Relaxed crystal structures

TlAgSe (Cmce), relaxed in r2SCAN+rVV10:
{"group": "Cmce", "cell": {"a": 6.07, "b": 6.087, "c": 16.22}, "sites": [["Tl", "8f", 0, 0.2702, 0.0754], ["Ag", "8e", 0.25, 0.0281, 0.25], ["Se", "8f", 0, 0.7796, 0.1426]]}

AgInSe (P4/nmm), relaxed in r2SCAN+rVV10:
{"group": "P4/nmm", "origin": 2, "cell": {"a": 4.042, "c": 8.956}, "sites": [["In", "2c", 0.25, 0.25, 0.3543], ["Ag", "2a", 0.75, 0.25, 0], ["Se", "2c", 0.25, 0.25, 0.7862]]}

TlAuSe (P4/nmm), relaxed in r2SCAN+rVV10:
{"group": "P4/nmm", "origin": 2, "cell": {"a": 4.111, "c": 8.615}, "sites": [["Tl", "2c", 0.25, 0.25, 0.3561], ["Au", "2a", 0.75, 0.25, 0], ["Se", "2c", 0.25, 0.25, 0.7779]]}
